Relaxed surfaces of Ge4TeSe3 (Pmn21)

Miller indices refer to the conventional cell with roughly a = 11.5 Å, b = 5.9 Å, c = 5.9 Å. A slab's termination, or an adsorbate's site, needn't be the most stable one. Unless it was free, the lattice is the bulk crystal's, which may come from another functional.

A (110) slab with H added as an adsorbate (16 Ge, 1 H, 12 Se and 4 Te atoms, net moment 0.3 μB), relaxed in r2SCAN+rVV10 with the first 22 atoms held:
33
Lattice="5.8226 0 0 0 12.8256 0 0 0 24.5761" pbc="T T F"
Te 0.153 2.941 5.796
Ge 2.888 3.05 6.21
Ge 5.618 5.241 7.324
Se 3.111 5.29 7.269
Se 0.153 11.977 7.294
Ge 2.707 12.035 7.399
Ge 5.725 1.569 8.172
Se 3.048 1.593 8.363
Se 0.169 8.203 8.604
Ge 2.673 8.252 8.624
Ge 5.638 10.807 9.52
Se 3.048 10.812 9.642
Se 0.137 4.295 9.847
Ge 2.727 4.193 9.914
Ge 5.819 6.998 10.824
Te 3.037 6.902 11.012
Te 0.126 0.463 11.064
Ge 2.907 0.367 11.252
Se 3.048 3.07 12.229
Ge 5.638 3.172 12.162
Se 0.137 9.378 12.434
Ge 2.727 9.384 12.556
Ge 5.578 12.013 13.519
Se 3.076 12.093 13.571
Se 0.087 5.71 13.709
Ge 2.718 5.659 13.879
Ge 5.585 8.13 14.667
Se 3.041 8.112 14.753
Se 0.001 1.925 14.856
Ge 2.499 1.832 15.18
Ge 5.73 4.201 15.85
Te 2.869 4.321 16.351
H 2.526 1.031 16.529

A (110) slab with H added as an adsorbate (16 Ge, 1 H, 12 Se and 4 Te atoms, net moment 0.3 μB), relaxed in r2SCAN+rVV10 with the first 22 atoms held:
33
Lattice="5.8226 0 0 0 12.8256 0 0 0 24.5761" pbc="T T F"
Te 0.153 2.941 5.796
Ge 2.888 3.05 6.21
Ge 5.618 5.241 7.324
Se 3.111 5.29 7.269
Se 0.153 11.977 7.294
Ge 2.707 12.035 7.399
Ge 5.725 1.569 8.172
Se 3.048 1.593 8.363
Se 0.169 8.203 8.604
Ge 2.673 8.252 8.624
Ge 5.638 10.807 9.52
Se 3.048 10.812 9.642
Se 0.137 4.295 9.847
Ge 2.727 4.193 9.914
Ge 5.819 6.998 10.824
Te 3.037 6.902 11.012
Te 0.126 0.463 11.064
Ge 2.907 0.367 11.252
Se 3.048 3.07 12.229
Ge 5.638 3.172 12.162
Se 0.137 9.378 12.434
Ge 2.727 9.384 12.556
Se 3.086 12.042 13.535
Ge 5.631 12.003 13.52
Se 0.161 5.903 13.826
Ge 2.785 5.845 13.952
Ge 2.746 1.914 14.667
Ge 5.624 8.312 14.729
Se 0.249 1.708 14.779
Se 3.062 8.251 14.812
Ge 5.509 4.095 15.538
Te 3.037 4.348 16.311
H 0.5 4.504 16.812

A (110) slab (16 Ge, 12 Se and 4 Te atoms), relaxed in r2SCAN+rVV10 with the first 22 atoms held:
32
Lattice="5.8226 0 0 0 12.8256 0 0 0 24.5761" pbc="T T F"
Te 0.153 2.941 5.796
Ge 2.888 3.05 6.21
Ge 5.618 5.241 7.324
Se 3.111 5.29 7.269
Se 0.153 11.977 7.294
Ge 2.707 12.035 7.399
Ge 5.725 1.569 8.172
Se 3.048 1.593 8.363
Se 0.169 8.203 8.604
Ge 2.673 8.252 8.624
Ge 5.638 10.807 9.52
Se 3.048 10.812 9.642
Se 0.137 4.295 9.847
Ge 2.727 4.193 9.914
Ge 5.819 6.998 10.824
Te 3.037 6.902 11.012
Te 0.126 0.463 11.064
Ge 2.907 0.367 11.252
Se 3.048 3.07 12.229
Ge 5.638 3.172 12.162
Se 0.137 9.378 12.434
Ge 2.727 9.384 12.556
Ge 5.589 11.929 13.485
Se 3.1 11.973 13.495
Se 0.136 5.766 13.721
Ge 2.766 5.787 13.895
Ge 2.685 2.081 14.746
Ge 5.606 8.156 14.685
Se 0.188 2.059 14.802
Se 3.057 8.197 14.785
Ge 5.795 4.3 15.903
Te 3.043 4.402 16.289

A (110) slab (16 Ge, 12 Se and 4 Te atoms), relaxed in HSE06+D4 with the first 22 atoms held:
32
Lattice="5.8226 0 0 0 12.8256 0 0 0 24.5761" pbc="T T F"
Te 0.153 2.941 5.796
Ge 2.888 3.05 6.21
Ge 5.618 5.241 7.324
Se 3.111 5.29 7.269
Se 0.153 11.977 7.294
Ge 2.707 12.035 7.399
Ge 5.725 1.569 8.172
Se 3.048 1.593 8.363
Se 0.169 8.203 8.604
Ge 2.673 8.252 8.624
Ge 5.638 10.807 9.52
Se 3.048 10.812 9.642
Se 0.137 4.295 9.847
Ge 2.727 4.193 9.914
Ge 5.819 6.998 10.824
Te 3.037 6.902 11.012
Te 0.126 0.463 11.064
Ge 2.907 0.367 11.252
Se 3.048 3.07 12.229
Ge 5.638 3.172 12.162
Se 0.137 9.378 12.434
Ge 2.727 9.384 12.556
Se 3.083 12.017 13.506
Ge 5.572 11.978 13.507
Se 0.161 5.777 13.748
Ge 2.8 5.793 13.932
Ge 2.726 2.092 14.741
Ge 5.623 8.17 14.682
Se 0.228 2.05 14.84
Se 3.065 8.22 14.795
Ge 0.006 4.305 15.912
Te 3.075 4.404 16.311

A (110) slab with H added as an adsorbate (16 Ge, 1 H, 12 Se and 4 Te atoms), relaxed in HSE06+D4 with the first 22 atoms held:
33
Lattice="5.8226 0 0 0 12.8256 0 0 0 24.5761" pbc="T T F"
Te 0.153 2.941 5.796
Ge 2.888 3.05 6.21
Ge 5.618 5.241 7.324
Se 3.111 5.29 7.269
Se 0.153 11.977 7.294
Ge 2.707 12.035 7.399
Ge 5.725 1.569 8.172
Se 3.048 1.593 8.363
Se 0.169 8.203 8.604
Ge 2.673 8.252 8.624
Ge 5.638 10.807 9.52
Se 3.048 10.812 9.642
Se 0.137 4.295 9.847
Ge 2.727 4.193 9.914
Ge 5.819 6.998 10.824
Te 3.037 6.902 11.012
Te 0.126 0.463 11.064
Ge 2.907 0.367 11.252
Se 3.048 3.07 12.229
Ge 5.638 3.172 12.162
Se 0.137 9.378 12.434
Ge 2.727 9.384 12.556
Ge 5.574 12.019 13.508
Se 3.071 12.093 13.568
Se 0.087 5.726 13.75
Ge 2.716 5.662 13.916
Ge 5.581 8.15 14.673
Se 3.036 8.13 14.76
Se 5.819 1.923 14.879
Ge 2.499 1.84 15.168
Ge 5.728 4.197 15.863
Te 2.861 4.302 16.374
H 2.546 1.029 16.517

A (110) slab with H added as an adsorbate (16 Ge, 1 H, 12 Se and 4 Te atoms, net moment 1 μB), relaxed in HSE06+D4 with the first 22 atoms held:
33
Lattice="5.8226 0 0 0 12.8256 0 0 0 24.5761" pbc="T T F"
Te 0.153 2.941 5.796
Ge 2.888 3.05 6.21
Ge 5.618 5.241 7.324
Se 3.111 5.29 7.269
Se 0.153 11.977 7.294
Ge 2.707 12.035 7.399
Ge 5.725 1.569 8.172
Se 3.048 1.593 8.363
Se 0.169 8.203 8.604
Ge 2.673 8.252 8.624
Ge 5.638 10.807 9.52
Se 3.048 10.812 9.642
Se 0.137 4.295 9.847
Ge 2.727 4.193 9.914
Ge 5.819 6.998 10.824
Te 3.037 6.902 11.012
Te 0.126 0.463 11.064
Ge 2.907 0.367 11.252
Se 3.048 3.07 12.229
Ge 5.638 3.172 12.162
Se 0.137 9.378 12.434
Ge 2.727 9.384 12.556
Ge 5.581 12.003 13.505
Se 3.082 12.084 13.55
Se 0.122 5.707 13.746
Ge 2.747 5.651 13.878
Ge 5.592 8.137 14.67
Se 3.055 8.127 14.754
Se 0.064 1.939 14.908
Ge 2.5 1.823 15.129
Ge 5.789 4.225 15.897
Te 3 4.22 16.319
H 2.67 0.926 16.402

A (110) slab with N added as an adsorbate (16 Ge, 1 N, 12 Se and 4 Te atoms), relaxed in RPBE with the first 22 atoms held:
33
Lattice="6.0621 0 0 0 13.1676 0 0 0 24.8974" pbc="T T F"
Te 0.2 2.812 5.819
Ge 3.032 2.915 6.182
Se 3.298 5.166 7.278
Se 0.184 12.113 7.321
Ge 5.82 5.112 7.372
Ge 2.803 12.18 7.419
Ge 5.927 1.393 8.221
Se 3.213 1.424 8.366
Se 0.215 8.249 8.724
Ge 2.752 8.31 8.74
Ge 5.834 10.945 9.586
Se 3.2 10.949 9.689
Se 0.169 4.193 10.02
Ge 2.803 4.106 10.076
Ge 6.044 6.996 10.947
Te 3.196 6.901 11.129
Te 0.165 0.245 11.269
Ge 3.013 0.15 11.45
Ge 5.834 3.04 12.321
Se 3.2 2.953 12.378
Se 0.169 9.365 12.708
Ge 2.803 9.369 12.812
Ge 5.8 11.948 13.669
Se 3.272 11.996 13.666
Se 6.024 5.781 14.119
Ge 2.574 5.815 14.457
Ge 5.71 8.181 15.021
Se 3.083 8.307 15.121
Ge 3.282 2.055 15.215
Se 0.752 1.93 15.34
N 3.884 3.525 16.333
Ge 5.829 3.997 16.26
Te 2.579 4.925 17.095

A (110) slab with N added as an adsorbate (16 Ge, 1 N, 12 Se and 4 Te atoms), relaxed in RPBE with the first 22 atoms held:
33
Lattice="6.0621 0 0 0 13.1676 0 0 0 24.8974" pbc="T T F"
Te 0.2 2.812 5.819
Ge 3.032 2.915 6.182
Se 3.298 5.166 7.278
Se 0.184 12.113 7.321
Ge 5.82 5.112 7.372
Ge 2.803 12.18 7.419
Ge 5.927 1.393 8.221
Se 3.213 1.424 8.366
Se 0.215 8.249 8.724
Ge 2.752 8.31 8.74
Ge 5.834 10.945 9.586
Se 3.2 10.949 9.689
Se 0.169 4.193 10.02
Ge 2.803 4.106 10.076
Ge 6.044 6.996 10.947
Te 3.196 6.901 11.129
Te 0.165 0.245 11.269
Ge 3.013 0.15 11.45
Ge 5.834 3.04 12.321
Se 3.2 2.953 12.378
Se 0.169 9.365 12.708
Ge 2.803 9.369 12.812
Se 3.098 11.955 13.656
Ge 5.626 12.44 13.947
Se 0.24 5.64 14.068
Ge 2.913 5.856 14.329
Ge 5.951 8.085 14.919
Ge 2.703 1.776 14.994
Se 3.247 8.295 15.09
Se 5.194 1.501 15.347
N 2.134 3.221 16.064
Ge 0.325 3.838 16.273
Te 2.998 4.925 16.931

A (110) slab with N added as an adsorbate (16 Ge, 1 N, 12 Se and 4 Te atoms, net moment 0.4 μB), relaxed in RPBE with the first 22 atoms held:
33
Lattice="6.0621 0 0 0 13.1676 0 0 0 24.8974" pbc="T T F"
Te 0.2 2.812 5.819
Ge 3.032 2.915 6.182
Se 3.298 5.166 7.278
Se 0.184 12.113 7.321
Ge 5.82 5.112 7.372
Ge 2.803 12.18 7.419
Ge 5.927 1.393 8.221
Se 3.213 1.424 8.366
Se 0.215 8.249 8.724
Ge 2.752 8.31 8.74
Ge 5.834 10.945 9.586
Se 3.2 10.949 9.689
Se 0.169 4.193 10.02
Ge 2.803 4.106 10.076
Ge 6.044 6.996 10.947
Te 3.196 6.901 11.129
Te 0.165 0.245 11.269
Ge 3.013 0.15 11.45
Ge 5.834 3.04 12.321
Se 3.2 2.953 12.378
Se 0.169 9.365 12.708
Ge 2.803 9.369 12.812
Se 0.536 5.516 13.35
Ge 5.781 11.913 13.644
Se 3.257 12.002 13.666
Ge 3.431 5.838 14.226
N 5.494 6.017 14.823
Ge 2.472 2.259 15.138
Se 6.026 2.397 15.11
Se 3.1 8.279 15.129
Ge 5.73 8.047 15.17
Ge 5.769 4.63 16.371
Te 2.825 4.567 16.681

A (110) slab (16 Ge, 12 Se and 4 Te atoms), relaxed in RPBE with the first 22 atoms held:
32
Lattice="6.0621 0 0 0 13.1676 0 0 0 24.8974" pbc="T T F"
Te 0.2 2.812 5.819
Ge 3.032 2.915 6.182
Se 3.298 5.166 7.278
Se 0.184 12.113 7.321
Ge 5.82 5.112 7.372
Ge 2.803 12.18 7.419
Ge 5.927 1.393 8.221
Se 3.213 1.424 8.366
Se 0.215 8.249 8.724
Ge 2.752 8.31 8.74
Ge 5.834 10.945 9.586
Se 3.2 10.949 9.689
Se 0.169 4.193 10.02
Ge 2.803 4.106 10.076
Ge 6.044 6.996 10.947
Te 3.196 6.901 11.129
Te 0.165 0.245 11.269
Ge 3.013 0.15 11.45
Ge 5.834 3.04 12.321
Se 3.2 2.953 12.378
Se 0.169 9.365 12.708
Ge 2.803 9.369 12.812
Se 3.259 12.043 13.688
Ge 5.781 11.983 13.681
Se 0.192 5.724 14.03
Ge 2.871 5.756 14.174
Ge 2.788 2.016 15.042
Ge 5.832 8.133 14.984
Se 0.283 1.976 15.122
Se 3.217 8.198 15.082
Ge 0.019 4.233 16.246
Te 3.229 4.334 16.599
